Relaxed structures from a DFT study of Sn(NMe2)4 adsorbed on α-quartz SiO2(0001) with 9.7 geminal silanols per nm²

They can include metastable forms and reference structures, such as a clean host or a free molecule. Learned potentials proposed many of the starting structures, and made any amorphous part.

A slab (C8H52N4O84Si35Sn), relaxed in r2SCAN+rVV10 with the first 56 atoms held:
184
Lattice="12.8783 0 0 -6.4392 11.153 0 0 0 33" pbc="T T F"
O 4.898 0.035 5
H 0.004 0.703 5.009
O 0.299 1.628 5
H 8.283 2.296 5.009
O 8.578 3.221 5
H 3.683 3.89 5.009
O 3.978 4.815 5
H -0.916 5.483 5.009
O -0.621 6.408 5
H 7.363 7.076 5.009
O 7.658 8.001 5
H 2.764 8.669 5.009
O 3.058 9.595 5
H -1.836 10.263 5.009
H 6.634 0.006 5.192
H 2.035 1.599 5.192
H 10.314 3.192 5.192
H 5.714 4.786 5.192
H 1.115 6.379 5.192
H -3.485 7.972 5.192
H 4.794 9.565 5.192
O 7.541 0.274 5.441
O 2.942 1.867 5.441
O -1.658 3.46 5.441
O 6.621 5.053 5.441
O 2.022 6.647 5.441
O -2.578 8.24 5.441
O 5.701 9.833 5.441
Si 4.106 0.968 6.098
Si -0.493 2.562 6.098
Si 7.786 4.155 6.098
Si 3.187 5.748 6.098
Si -1.413 7.341 6.098
Si 6.866 8.935 6.098
Si 2.267 10.528 6.098
O 9.677 0.513 6.697
O 5.077 2.107 6.697
O 0.478 3.7 6.697
O 8.757 5.293 6.697
O 4.157 6.887 6.697
O -0.442 8.48 6.697
O -5.042 10.073 6.697
O -0.869 1.538 7.291
O 7.41 3.131 7.291
O 2.81 4.724 7.291
O -1.789 6.317 7.291
O 6.49 7.911 7.291
O 1.891 9.504 7.291
O -2.709 11.097 7.291
Si 10.744 0.739 7.89
Si 6.144 2.333 7.89
Si 1.545 3.926 7.89
Si -3.054 5.519 7.89
Si 5.224 7.113 7.89
Si 0.625 8.706 7.89
Si -3.974 10.299 7.89
O 6.619 0.923 8.506
O 2.015 2.502 8.48
O 10.296 4.103 8.496
O 5.69 5.693 8.485
O 1.099 7.29 8.493
O -3.465 8.879 8.454
O 4.761 10.469 8.489
O 10.065 1.572 9.095
O 5.453 3.179 9.091
O 0.881 4.766 9.102
O 9.131 6.351 9.083
O 4.542 7.944 9.096
O -0.057 9.545 9.09
O -4.649 11.126 9.098
Si 1.746 1.471 9.693
Si 10.023 3.063 9.702
Si 5.421 4.672 9.708
Si 0.838 6.26 9.711
Si -3.784 7.853 9.658
Si 4.484 9.436 9.703
Si -0.092 11.031 9.711
O 7.623 8.107 10.259
O 4.889 0.083 10.379
O 0.287 1.668 10.357
O 8.57 3.257 10.38
O 3.997 4.916 10.433
O -0.625 6.464 10.377
O 3.027 9.622 10.375
O 7.482 0.098 10.843
O 2.886 1.715 10.815
O -1.717 3.288 10.829
O 6.584 4.903 10.808
O 1.97 6.509 10.839
O -2.676 8.061 10.814
O 5.618 9.687 10.828
Si 6.949 9.001 11.423
Si 4.181 1.027 11.482
Si -0.419 2.592 11.479
Si 7.869 4.214 11.478
Si 3.279 5.867 11.538
Si -1.362 7.403 11.467
Si 2.326 10.535 11.512
O -4.86 10.111 11.915
O 9.848 0.456 12.033
O 5.258 2.114 11.991
O 0.658 3.684 11.979
O 8.954 5.296 11.976
O -0.335 8.54 11.957
O 4.313 6.967 12.082
O 6.597 8.111 12.707
O 3.713 0.209 12.799
O -0.858 1.744 12.781
O 7.409 3.403 12.802
O 2.785 5.008 12.825
O -1.79 6.58 12.796
O 1.849 9.696 12.809
Si -4 10.463 13.238
Si 10.786 0.826 13.302
Si 6.162 2.491 13.281
Si 1.549 4.071 13.273
Si -3.033 5.665 13.276
Si 5.289 7.362 13.343
Si 0.544 8.867 13.282
O 6.895 1.262 14.033
O 2.304 2.837 14.008
O -2.289 4.421 14.003
O 6.015 6.039 13.999
O -3.298 9.218 14
H 6.489 0.372 14.145
H 1.897 1.956 14.146
H 10.2 3.532 14.142
H 5.601 5.16 14.071
H 0.715 6.692 14.107
O 1.065 7.601 14.112
H -3.691 8.331 14.123
O 5.07 10.765 14.07
H 0.534 0.029 14.181
O 1.494 0.221 14.218
H 8.91 1.617 14.236
H 4.257 3.201 14.207
H -0.377 4.701 14.236
H 7.936 6.362 14.205
H -1.314 9.68 14.223
H 4.78 9.785 14.199
O -0.361 9.875 14.218
O 9.868 1.788 14.277
O 5.211 3.39 14.272
O 0.575 4.916 14.284
O 8.895 6.542 14.281
O 4.581 8.281 14.421
H 2.65 9.357 15.569
H 4.21 7.428 15.68
H 6.595 8.35 15.843
H 2.92 11.077 15.872
H 2.455 5.73 16.076
H -5.649 9.951 16.233
C 2.416 10.18 16.247
H 1.334 10.355 16.211
H 4.741 5.062 16.317
H 1.945 7.375 16.47
C 7.123 8.925 16.605
N 4.02 7.021 16.659
H -4.748 8.506 16.72
H 5.978 6.238 16.796
C 2.616 6.569 16.756
C 4.953 5.915 16.964
N 2.798 9.865 17.62
H 2.406 6.249 17.779
N 6.43 8.861 17.887
H 4.828 5.615 18.006
Sn 4.41 8.693 17.963
H 9.625 0.747 18.164
H 8.01 0.13 18.539
H -5.806 10.804 18.515
C 2.633 11.011 18.502
C 7.027 9.761 18.862
H -4.822 9.439 19.065
H 2.951 10.77 19.519
N 4.077 7.955 19.798
H 2.037 8.431 19.769
H 6.479 9.735 19.807
H 6.053 7.311 20.067
C 2.788 8.025 20.448
C 5.116 7.379 20.621
H 2.454 7.027 20.766
H 4.841 6.366 20.947
H 2.814 8.66 21.347
H 5.299 7.973 21.529

A slab (C8H52N4O84Si35Sn), relaxed in r2SCAN+rVV10 with the first 56 atoms held:
184
Lattice="12.8783 0 0 -6.4392 11.153 0 0 0 33" pbc="T T F"
O 4.898 0.035 5
H 0.004 0.703 5.009
O 0.299 1.628 5
H 8.283 2.296 5.009
O 8.578 3.221 5
H 3.683 3.89 5.009
O 3.978 4.815 5
H -0.916 5.483 5.009
O -0.621 6.408 5
H 7.363 7.076 5.009
O 7.658 8.001 5
H 2.764 8.669 5.009
O 3.058 9.595 5
H -1.836 10.263 5.009
H 6.634 0.006 5.192
H 2.035 1.599 5.192
H 10.314 3.192 5.192
H 5.714 4.786 5.192
H 1.115 6.379 5.192
H -3.485 7.972 5.192
H 4.794 9.565 5.192
O 7.541 0.274 5.441
O 2.942 1.867 5.441
O -1.658 3.46 5.441
O 6.621 5.053 5.441
O 2.022 6.647 5.441
O -2.578 8.24 5.441
O 5.701 9.833 5.441
Si 4.106 0.968 6.098
Si -0.493 2.562 6.098
Si 7.786 4.155 6.098
Si 3.187 5.748 6.098
Si -1.413 7.341 6.098
Si 6.866 8.935 6.098
Si 2.267 10.528 6.098
O 9.677 0.513 6.697
O 5.077 2.107 6.697
O 0.478 3.7 6.697
O 8.757 5.293 6.697
O 4.157 6.887 6.697
O -0.442 8.48 6.697
O -5.042 10.073 6.697
O -0.869 1.538 7.291
O 7.41 3.131 7.291
O 2.81 4.724 7.291
O -1.789 6.317 7.291
O 6.49 7.911 7.291
O 1.891 9.504 7.291
O -2.709 11.097 7.291
Si 10.744 0.739 7.89
Si 6.144 2.333 7.89
Si 1.545 3.926 7.89
Si -3.054 5.519 7.89
Si 5.224 7.113 7.89
Si 0.625 8.706 7.89
Si -3.974 10.299 7.89
O 6.659 0.912 8.443
O 2.021 2.514 8.508
O 10.302 4.101 8.486
O 5.679 5.687 8.491
O 1.101 7.3 8.518
O -3.509 8.876 8.48
O 4.787 10.475 8.48
O 10.043 1.566 9.082
O 5.468 3.152 9.104
O 0.855 4.766 9.083
O 9.142 6.36 9.095
O 4.557 7.952 9.101
O -0.072 9.551 9.081
O -4.644 11.136 9.1
Si 1.733 1.474 9.714
Si 9.993 3.059 9.683
Si 5.402 4.65 9.7
Si 0.817 6.246 9.712
Si -3.777 7.855 9.703
Si 4.517 9.45 9.699
Si -0.095 11.054 9.659
O 4.893 0.197 10.288
O 8.523 3.281 10.31
O 0.26 1.671 10.351
O 3.938 4.825 10.358
O -0.642 6.446 10.377
O 7.666 8.083 10.408
O 3.059 9.665 10.365
O 7.461 0.118 10.805
O -1.776 3.262 10.838
O 6.528 4.891 10.836
O -2.619 8.103 10.806
O 5.653 9.7 10.821
O 2.841 1.701 10.875
O 1.947 6.444 10.856
Si 4.186 1.036 11.475
Si -0.465 2.578 11.477
Si 7.838 4.189 11.458
Si 3.233 5.719 11.506
Si -1.341 7.398 11.482
Si 6.939 9.019 11.517
Si 2.334 10.611 11.458
O 9.801 0.589 11.959
O 0.57 3.717 11.954
O 8.916 5.277 11.966
O 4.312 6.789 12.037
O -0.245 8.465 11.99
O 5.188 2.152 12.071
O -4.889 10.103 12.075
O 3.833 0.057 12.7
O -0.88 1.727 12.787
O 7.423 3.322 12.752
O 2.768 4.835 12.784
O -1.827 6.578 12.788
O 6.44 8.16 12.789
O 1.9 9.782 12.777
Si 10.712 0.874 13.273
Si 6.156 2.49 13.329
Si 1.417 4.092 13.279
Si -3.071 5.659 13.261
Si 5.234 7.219 13.297
Si 0.673 8.855 13.266
Si -3.875 10.404 13.311
O -2.311 4.436 14.003
O 6.042 6.02 14.029
O 1.428 7.628 14.002
O -3.178 9.107 13.986
O 4.844 10.746 14.036
H 6.465 0.322 14.14
O 6.845 1.22 14.06
H 10.189 3.536 14.132
H -0.435 5 14.128
O 0.525 5.171 14.147
H 1.001 6.745 14.112
H 4.458 9.859 14.139
H 1.703 1.077 14.22
O 1.771 2.832 14.213
H 5.705 5.098 14.151
H 7.901 6.36 14.221
H 3.311 7.876 14.242
H -3.616 8.248 14.15
H -1.22 9.52 14.245
H 8.88 1.663 14.283
O 9.831 1.861 14.257
O 8.863 6.533 14.27
O 4.268 8.061 14.315
O -0.269 9.732 14.278
O 5.404 3.493 14.358
O 1.847 0.136 14.452
H 1.406 2.849 15.206
H 4.836 3.318 15.171
H 4.195 0.016 15.491
H 2.737 4.949 15.783
H 4.358 5.633 15.942
H -0.782 1.735 15.993
H 5.279 1.204 16.234
H 0.573 0.66 16.332
C 4.663 0.326 16.432
H -0.611 4.085 16.376
C 3.601 5.024 16.445
C 0.051 1.552 16.679
N 0.952 2.718 16.661
N 4.151 3.69 16.722
H -1.104 10.674 16.752
H 6.136 4.354 16.898
H 0.864 4.805 17.027
H -4.07 10.152 16.973
C 0.221 3.926 17.068
H 3.304 5.56 17.358
N 3.698 0.594 17.48
C 5.39 3.825 17.501
Sn 2.795 2.391 17.596
H -0.373 1.369 17.674
H 5.794 2.842 17.752
C -3.523 10.571 17.829
H -0.199 3.846 18.076
H -2.856 9.79 18.215
H 5.245 4.395 18.428
H -4.244 10.809 18.617
H 0.442 2.632 19.553
N 2.543 2.805 19.578
H 4.615 2.718 19.967
C 1.287 2.457 20.218
C 3.665 2.477 20.444
H 1.247 1.405 20.545
H 3.694 1.413 20.725
H 1.138 3.078 21.111
H 3.599 3.063 21.369

A slab (C8H52N4O84Si35Sn), relaxed in r2SCAN+rVV10 with the first 56 atoms held:
184
Lattice="12.8783 0 0 -6.4392 11.153 0 0 0 33" pbc="T T F"
O 4.898 0.035 5
H 0.004 0.703 5.009
O 0.299 1.628 5
H 8.283 2.296 5.009
O 8.578 3.221 5
H 3.683 3.89 5.009
O 3.978 4.815 5
H -0.916 5.483 5.009
O -0.621 6.408 5
H 7.363 7.076 5.009
O 7.658 8.001 5
H 2.764 8.669 5.009
O 3.058 9.595 5
H -1.836 10.263 5.009
H 6.634 0.006 5.192
H 2.035 1.599 5.192
H 10.314 3.192 5.192
H 5.714 4.786 5.192
H 1.115 6.379 5.192
H -3.485 7.972 5.192
H 4.794 9.565 5.192
O 7.541 0.274 5.441
O 2.942 1.867 5.441
O -1.658 3.46 5.441
O 6.621 5.053 5.441
O 2.022 6.647 5.441
O -2.578 8.24 5.441
O 5.701 9.833 5.441
Si 4.106 0.968 6.098
Si -0.493 2.562 6.098
Si 7.786 4.155 6.098
Si 3.187 5.748 6.098
Si -1.413 7.341 6.098
Si 6.866 8.935 6.098
Si 2.267 10.528 6.098
O 9.677 0.513 6.697
O 5.077 2.107 6.697
O 0.478 3.7 6.697
O 8.757 5.293 6.697
O 4.157 6.887 6.697
O -0.442 8.48 6.697
O -5.042 10.073 6.697
O -0.869 1.538 7.291
O 7.41 3.131 7.291
O 2.81 4.724 7.291
O -1.789 6.317 7.291
O 6.49 7.911 7.291
O 1.891 9.504 7.291
O -2.709 11.097 7.291
Si 10.744 0.739 7.89
Si 6.144 2.333 7.89
Si 1.545 3.926 7.89
Si -3.054 5.519 7.89
Si 5.224 7.113 7.89
Si 0.625 8.706 7.89
Si -3.974 10.299 7.89
O 6.635 0.905 8.445
O 2.011 2.515 8.516
O 10.36 4.115 8.473
O 5.654 5.678 8.483
O 1.102 7.301 8.524
O -3.513 8.875 8.482
O 4.783 10.477 8.493
O 10.059 1.581 9.08
O 5.457 3.15 9.099
O 0.859 4.768 9.09
O 9.135 6.36 9.091
O 4.557 7.949 9.1
O -0.085 9.54 9.077
O -4.637 11.14 9.105
Si 1.749 1.475 9.728
Si 10.037 3.079 9.669
Si 5.384 4.645 9.698
Si 0.827 6.249 9.721
Si -3.782 7.855 9.704
Si 4.506 9.443 9.703
Si -0.123 11.041 9.655
O 8.558 3.351 10.241
O 4.864 0.143 10.3
O 3.036 9.643 10.349
O 0.287 1.661 10.4
O 3.93 4.808 10.384
O -0.625 6.451 10.407
O 7.664 8.095 10.412
O 7.44 0.108 10.789
O -1.741 3.264 10.843
O 6.524 4.909 10.809
O -2.622 8.101 10.807
O 5.631 9.683 10.839
O 2.869 1.713 10.876
O 1.956 6.443 10.865
Si 7.867 4.245 11.393
Si 2.316 10.606 11.428
Si 4.214 1.042 11.48
Si -0.453 2.564 11.516
Si 3.24 5.721 11.529
Si -1.342 7.412 11.491
Si 6.92 9.002 11.533
O 9.797 0.593 11.883
O 8.91 5.385 11.872
O 5.283 2.112 12.012
O 4.325 6.787 12.047
O -0.268 8.501 12.005
O 0.6 3.651 12.068
O -4.923 10.11 12.091
O 3.798 0.101 12.731
O 7.535 3.341 12.671
O -0.915 1.721 12.826
O 2.755 4.877 12.83
O -1.836 6.608 12.811
O 6.448 8.133 12.804
O 1.896 9.806 12.772
Si 10.657 0.842 13.23
Si -3.124 5.703 13.212
Si 6.212 2.596 13.279
Si 5.253 7.169 13.328
Si 0.655 8.902 13.274
Si -3.933 10.47 13.321
Si 1.437 4.12 13.369
O -2.412 4.417 13.9
O 6.947 1.312 14.005
H 10.045 3.536 13.99
H -0.48 5.085 13.983
O 1.389 7.67 14.023
O 4.802 10.695 13.951
H 6.542 0.43 14.082
H 1.639 1.211 14.066
H 5.708 4.962 14.149
O 6.014 5.967 14.065
H 0.96 6.789 14.119
O -3.295 9.216 14.12
H 4.433 9.797 14.062
H 8.789 1.619 14.192
O 9.755 1.795 14.223
O 5.416 3.561 14.24
O 0.469 5.194 14.168
H 7.852 6.355 14.217
O 8.814 6.563 14.231
H -3.699 8.327 14.188
H -1.224 9.613 14.249
H 3.328 7.863 14.25
O 4.28 8.059 14.316
O -0.272 9.805 14.28
O 1.751 0.294 14.39
O 1.833 2.927 14.379
H -0.5 2.405 15.082
H 4.454 2.928 15.303
H 4.045 0.549 15.422
H 3.035 5.299 15.685
H 12.302 0.284 16.041
H 5.625 1.042 16.07
N -0.395 2.383 16.097
C 4.547 1.091 16.222
N 4.112 2.501 16.221
H -0.691 4.466 16.316
H 1.742 6.338 16.3
H 10.81 1.144 16.441
Sn 1.891 2.651 16.408
H 10.7 3.486 16.358
C 11.89 1.123 16.594
C 2.501 5.602 16.593
H -5.074 10.734 16.633
C -1.132 3.534 16.662
H 5.936 3.16 17.014
H 4.296 0.625 17.173
C 4.871 3.247 17.245
H 4.595 4.297 17.225
H 3.229 6.119 17.236
N 1.923 4.462 17.275
C -4.751 10.959 17.646
H 12.124 1.029 17.652
H -1.069 3.482 17.747
H -3.781 10.461 17.795
N 1.773 1.236 17.881
H 4.68 2.84 18.237
H 0.409 5.535 18.303
H -5.462 10.499 18.349
C 1.23 4.824 18.486
H 0.806 3.947 18.978
C 2.452 1.521 19.129
H 3.444 1.042 19.199
H 1.918 5.303 19.199
H 2.585 2.593 19.279
H 1.858 1.139 19.972

A slab (C8H52N4O84Si35Sn), relaxed in r2SCAN+rVV10 with the first 56 atoms held:
184
Lattice="12.8783 0 0 -6.4392 11.153 0 0 0 33" pbc="T T F"
O 4.898 0.035 5
H 0.004 0.703 5.009
O 0.299 1.628 5
H 8.283 2.296 5.009
O 8.578 3.221 5
H 3.683 3.89 5.009
O 3.978 4.815 5
H -0.916 5.483 5.009
O -0.621 6.408 5
H 7.363 7.076 5.009
O 7.658 8.001 5
H 2.764 8.669 5.009
O 3.058 9.595 5
H -1.836 10.263 5.009
H 6.634 0.006 5.192
H 2.035 1.599 5.192
H 10.314 3.192 5.192
H 5.714 4.786 5.192
H 1.115 6.379 5.192
H -3.485 7.972 5.192
H 4.794 9.565 5.192
O 7.541 0.274 5.441
O 2.942 1.867 5.441
O -1.658 3.46 5.441
O 6.621 5.053 5.441
O 2.022 6.647 5.441
O -2.578 8.24 5.441
O 5.701 9.833 5.441
Si 4.106 0.968 6.098
Si -0.493 2.562 6.098
Si 7.786 4.155 6.098
Si 3.187 5.748 6.098
Si -1.413 7.341 6.098
Si 6.866 8.935 6.098
Si 2.267 10.528 6.098
O 9.677 0.513 6.697
O 5.077 2.107 6.697
O 0.478 3.7 6.697
O 8.757 5.293 6.697
O 4.157 6.887 6.697
O -0.442 8.48 6.697
O -5.042 10.073 6.697
O -0.869 1.538 7.291
O 7.41 3.131 7.291
O 2.81 4.724 7.291
O -1.789 6.317 7.291
O 6.49 7.911 7.291
O 1.891 9.504 7.291
O -2.709 11.097 7.291
Si 10.744 0.739 7.89
Si 6.144 2.333 7.89
Si 1.545 3.926 7.89
Si -3.054 5.519 7.89
Si 5.224 7.113 7.89
Si 0.625 8.706 7.89
Si -3.974 10.299 7.89
O 6.606 0.906 8.477
O 2.012 2.503 8.483
O 10.295 4.109 8.508
O 5.697 5.686 8.467
O 1.101 7.286 8.485
O -3.507 8.882 8.49
O 4.81 10.484 8.492
O 10.057 1.577 9.087
O 5.465 3.161 9.094
O 0.869 4.753 9.096
O 9.133 6.372 9.09
O 4.58 7.955 9.109
O -0.083 9.529 9.082
O -4.653 11.133 9.1
Si 1.735 1.476 9.7
Si 10.021 3.063 9.712
Si 5.416 4.659 9.679
Si 0.822 6.248 9.689
Si -3.76 7.863 9.718
Si 4.548 9.453 9.709
Si -0.14 11.024 9.679
O 4.847 0.086 10.345
O 3.951 4.862 10.324
O 3.071 9.665 10.335
O 0.28 1.683 10.37
O 8.558 3.267 10.373
O -0.636 6.428 10.352
O 7.713 8.13 10.473
O 7.432 0.08 10.81
O 2.866 1.719 10.829
O -1.724 3.285 10.845
O 6.548 4.903 10.807
O 1.955 6.486 10.819
O -2.583 8.091 10.803
O 5.669 9.695 10.854
Si 2.33 10.596 11.425
Si 4.161 1.02 11.479
Si -0.426 2.587 11.51
Si 7.842 4.214 11.471
Si 3.255 5.783 11.453
Si -1.31 7.379 11.472
Si 6.964 9.05 11.582
O 9.777 0.606 11.895
O 5.249 2.12 11.95
O 0.633 3.674 12.049
O 8.915 5.313 11.965
O 4.335 6.871 11.954
O -0.19 8.426 11.966
O -4.915 10.147 12.21
O 3.753 0.205 12.802
O -0.9 1.715 12.788
O 7.381 3.405 12.793
O 2.827 4.927 12.752
O -1.769 6.531 12.773
O 6.455 8.158 12.841
O 1.96 9.746 12.752
Si 10.665 0.885 13.218
Si -3.03 5.637 13.246
Si 0.722 8.827 13.241
Si 6.143 2.468 13.253
Si 1.564 4.081 13.317
Si 5.216 7.216 13.266
Si -3.843 10.398 13.431
O -2.954 9.059 13.774
O 6.919 1.219 13.937
O -2.305 4.38 13.954
O 5.963 5.969 13.983
O 1.473 7.6 13.987
H 4.315 9.848 13.994
O 4.772 10.708 13.953
H 6.527 0.338 14.107
H 10.155 3.506 14.113
H -0.328 4.949 14.132
H 5.556 5.095 14.15
H 1.059 6.719 14.139
H -3.383 8.229 14.051
H 8.805 1.632 14.204
O 9.763 1.822 14.22
O 2.215 2.897 14.176
O 0.629 5.086 14.237
H 7.981 6.373 14.224
H 3.287 7.83 14.237
H -1.171 9.506 14.179
O -0.217 9.721 14.23
H 4.253 3.133 14.296
O 5.21 3.329 14.287
O 8.941 6.525 14.283
O 4.241 8.05 14.288
O -4.534 10.987 14.728
H 1.687 2.515 15.002
H 4.359 0.194 15.206
H 6.217 10.078 15.239
H -0.84 1.454 15.469
H -0.714 3.213 15.556
H 7.918 8.476 15.693
H 6.319 7.766 16.021
C -0.495 2.282 16.086
C 4.716 0.257 16.231
N 6.436 9.88 16.217
H 5.443 1.08 16.271
N 0.937 2.152 16.327
C 7.033 8.536 16.323
H -1.181 10.484 16.471
Sn 1.659 0.247 16.728
H 4.493 9.193 16.661
H 1.245 4.173 16.8
H 4.745 10.937 16.895
H -1.088 2.292 17.01
C 5.198 9.953 17.005
N 3.625 0.515 17.135
C 1.423 3.187 17.243
H 2.497 3.067 17.395
H 7.318 8.359 17.361
H 5.44 9.783 18.052
H 0.925 3.159 18.221
C 4.097 0.763 18.479
H 4.791 1.616 18.473
N -5.293 11.065 18.703
H -0.375 1.352 18.791
H -3.866 9.546 18.928
H -1.795 11.059 18.902
H 3.269 1.001 19.145
C 0.121 0.616 19.425
C -4.687 10.015 19.478
H 7.472 9.221 19.751
H 5.777 11.097 19.816
H 0.533 1.156 20.295
H -4.265 10.395 20.423
